Relaxed structures: Fm-3m MgSe(100) on C2/m Gd3BiO3(100)

3 cells of MgSe(100) on 1 of Gd3BiO3(100), with [011] along [010]; the film is strained by +2.1% and +2.0% in the plane and −0.9% along its normal. The learned potential PET-MAD placed the film on the substrate, for up to three pairs of terminations. DFT then relaxed up to 6 Å on each side of the interface, with the rest of the substrate held and the rest of the film rigid, and the same atoms of each slab alone.

The interface (8 Bi, 24 Gd, 21 Mg, 24 O and 21 Se atoms), relaxed in r2SCAN+rVV10:
98
Lattice="3.9347 0 0 0 11.7942 0 0 0 53.76" pbc="T T F"
O 3.933 2.961 6.919
Bi 1.965 8.061 7.134
Gd 3.932 5.14 7.543
Gd 3.93 10.626 7.599
Gd 1.966 2.316 7.726
O 1.965 11.754 7.876
O 1.966 4.477 8.248
O 3.933 5.829 9.644
O 3.934 10.346 9.8
Gd 3.931 7.993 9.952
Gd 1.964 11.494 10.287
Bi 0 2.198 10.413
Gd 1.966 5.072 10.434
O 1.966 7.558 11.017
O 1.967 11.376 12.485
Bi 0 4.946 13.143
Gd 1.967 2.103 13.16
Gd 1.967 7.511 13.251
Gd 0 10.92 13.525
O 0 8.603 13.614
O 0 1.306 13.949
O 1.967 2.689 15.354
O 1.967 7.186 15.688
Gd 1.967 4.869 15.777
Gd 0 1.891 16.143
Gd 0 8.278 16.052
Bi 1.967 10.843 16.16
O 0 4.413 16.818
O 0 8.219 18.278
Bi 1.967 1.788 18.936
Gd 0 4.353 19.044
Gd 0 10.74 18.953
Gd 1.967 7.762 19.318
O 1.967 5.445 19.407
O 1.967 9.942 19.742
O 0 11.325 21.147
O 0 4.028 21.482
Gd 0 1.711 21.57
Gd 1.967 5.12 21.845
Gd 1.967 10.528 21.936
Bi 0 7.685 21.953
O 1.967 1.255 22.611
O 1.965 5.036 24.037
Gd 2.014 7.611 24.698
Bi 0.024 10.399 24.789
Gd 1.932 1.109 24.886
Gd 0.006 4.599 25.067
O 3.893 2.259 25.341
O 0.043 6.784 25.431
O 2.075 8.139 26.91
O 1.915 0.881 27.299
Gd 3.868 2.04 27.617
Bi 1.877 4.576 27.643
Gd 0.093 7.308 27.609
Gd 2.162 10.287 27.578
O 0.243 9.481 28.444
Mg 1.151 5.155 30.444
Mg 0.493 9.314 30.428
Se 3.127 7.004 30.53
Se 3.417 2.952 30.592
Se 2.502 11.025 30.567
Mg 1.419 1.407 31.054
Se 1.199 5.034 33.256
Mg 3.044 7.049 33.252
Se 0.985 8.984 33.293
Mg 2.939 10.887 33.349
Mg 3.172 3.157 33.382
Se 1.02 1.082 33.491
Mg 1.07 1.125 36.054
Se 3.037 3.091 36.054
Mg 1.07 5.056 36.054
Se 3.037 7.022 36.054
Mg 1.07 8.988 36.054
Se 3.037 10.953 36.054
Se 1.07 1.125 38.754
Mg 3.037 3.091 38.754
Se 1.07 5.056 38.754
Mg 3.037 7.022 38.754
Se 1.07 8.988 38.754
Mg 3.037 10.953 38.754
Mg 1.07 1.125 41.455
Se 3.037 3.091 41.455
Mg 1.07 5.056 41.455
Se 3.037 7.022 41.455
Mg 1.07 8.988 41.455
Se 3.037 10.953 41.455
Se 1.069 1.121 44.116
Se 1.069 5.053 44.116
Se 1.069 8.984 44.116
Mg 3.042 3.093 44.212
Mg 3.042 7.024 44.212
Mg 3.042 10.956 44.212
Mg 1.072 1.124 46.722
Mg 1.072 5.056 46.722
Mg 1.072 8.987 46.722
Se 3.039 3.085 46.925
Se 3.039 7.016 46.925
Se 3.039 10.948 46.925

The strained slab of Fm-3m MgSe(100) alone (21 Mg and 21 Se atoms), relaxed in r2SCAN+rVV10:
42
Lattice="3.9347 0 0 0 11.7942 0 0 0 30.24" pbc="T T F"
Se 3.018 3.112 6.93
Se 3.018 7.044 6.93
Se 3.018 10.975 6.93
Mg 1.05 1.148 7.153
Mg 1.05 5.079 7.153
Mg 1.05 9.011 7.153
Se 1.051 1.147 9.749
Mg 3.019 3.114 9.66
Se 1.051 5.079 9.749
Mg 3.019 7.045 9.66
Se 1.051 9.01 9.749
Mg 3.019 10.977 9.66
Mg 1.052 1.15 12.42
Se 3.019 3.115 12.42
Mg 1.052 5.081 12.42
Se 3.019 7.047 12.42
Mg 1.052 9.012 12.42
Se 3.019 10.978 12.42
Se 1.052 1.15 15.12
Mg 3.019 3.115 15.12
Se 1.052 5.081 15.12
Mg 3.019 7.047 15.12
Se 1.052 9.012 15.12
Mg 3.019 10.978 15.12
Mg 1.052 1.15 17.82
Se 3.019 3.115 17.82
Mg 1.052 5.081 17.82
Se 3.019 7.047 17.82
Mg 1.052 9.012 17.82
Se 3.019 10.978 17.82
Se 1.051 1.146 20.482
Se 1.051 5.078 20.482
Se 1.051 9.009 20.482
Mg 3.025 3.118 20.578
Mg 3.025 7.049 20.578
Mg 3.025 10.981 20.578
Mg 1.054 1.149 23.088
Mg 1.054 5.08 23.088
Mg 1.054 9.012 23.088
Se 3.021 3.11 23.29
Se 3.021 7.041 23.29
Se 3.021 10.972 23.29
